Relaxed structures: P-6m2 InSe(0001) on I41/amd ScVO4(100)

6 cells of InSe(0001) on 2 of ScVO4(100), with [10-10] along [010]; the film is strained by +1.3% and −2.8% in the plane and +0.7% along its normal. The learned potential PET-MAD placed the film on the substrate, for up to three pairs of terminations. DFT then relaxed up to 6 Å on each side of the interface, with the rest of the substrate held and the rest of the film rigid, and the same atoms of each slab alone.

The strained slab of P-6m2 InSe(0001) alone (48 In and 48 Se atoms), relaxed in r2SCAN+rVV10:
96
Lattice="0 6.7749 0 -12.2351 0 0 0 0 44.8" pbc="T T F"
Se -10.922 1.696 6.962
Se -6.844 1.695 6.96
Se -2.765 1.697 6.962
Se -8.883 5.083 6.961
Se -4.805 5.084 6.962
Se -0.726 5.083 6.961
In -8.883 0.603 8.248
In -4.805 0.604 8.248
In -0.726 0.603 8.248
In -10.923 3.991 8.248
In -6.844 3.99 8.247
In -2.766 3.991 8.248
In -8.888 0.603 11.042
In -4.809 0.603 11.041
In -0.731 0.603 11.042
In -10.927 3.989 11.042
In -6.848 3.99 11.041
In -2.77 3.99 11.042
Se -10.927 1.694 12.325
Se -6.848 1.694 12.325
Se -2.77 1.694 12.325
Se -8.888 5.082 12.325
Se -4.809 5.082 12.325
Se -0.731 5.082 12.325
Se -8.889 0.584 15.47
Se -4.811 0.584 15.47
Se -0.733 0.584 15.47
Se -10.928 3.971 15.47
Se -6.85 3.971 15.47
Se -2.772 3.971 15.47
In -8.889 2.878 16.755
In -4.811 2.878 16.755
In -0.733 2.878 16.755
In -10.928 6.265 16.755
In -6.85 6.265 16.755
In -2.772 6.265 16.755
In -8.889 2.876 19.544
In -4.81 2.876 19.544
In -0.732 2.876 19.544
In -10.928 6.263 19.544
In -6.85 6.263 19.544
In -2.771 6.263 19.544
Se -8.889 0.582 20.828
Se -4.81 0.582 20.828
Se -0.732 0.582 20.828
Se -10.928 3.97 20.828
Se -6.849 3.97 20.828
Se -2.771 3.97 20.828
Se -10.928 1.695 23.974
Se -6.85 1.695 23.974
Se -2.771 1.695 23.974
Se -8.889 5.083 23.974
Se -4.81 5.083 23.974
Se -0.732 5.083 23.974
In -8.889 0.603 25.259
In -4.81 0.603 25.259
In -0.732 0.603 25.259
In -10.928 3.991 25.259
In -6.85 3.991 25.259
In -2.771 3.991 25.259
In -8.888 0.602 28.047
In -4.81 0.602 28.047
In -0.731 0.602 28.047
In -10.927 3.99 28.047
In -6.849 3.99 28.047
In -2.77 3.99 28.047
Se -10.927 1.694 29.332
Se -6.848 1.694 29.332
Se -2.77 1.694 29.332
Se -8.888 5.082 29.332
Se -4.809 5.082 29.332
Se -0.731 5.082 29.332
Se -8.889 0.584 32.477
Se -4.811 0.584 32.477
Se -0.733 0.584 32.477
Se -10.928 3.971 32.477
Se -6.85 3.971 32.477
Se -2.772 3.971 32.477
In -8.889 2.878 33.762
In -4.811 2.878 33.762
In -0.733 2.878 33.762
In -10.928 6.265 33.762
In -6.85 6.265 33.762
In -2.772 6.265 33.762
In -8.883 2.883 36.555
In -4.805 2.883 36.555
In -0.727 2.883 36.555
In -10.922 6.27 36.555
In -6.844 6.27 36.555
In -2.766 6.27 36.555
Se -8.883 0.586 37.84
Se -4.805 0.586 37.84
Se -0.726 0.586 37.84
Se -10.922 3.973 37.84
Se -6.844 3.973 37.84
Se -2.765 3.973 37.84
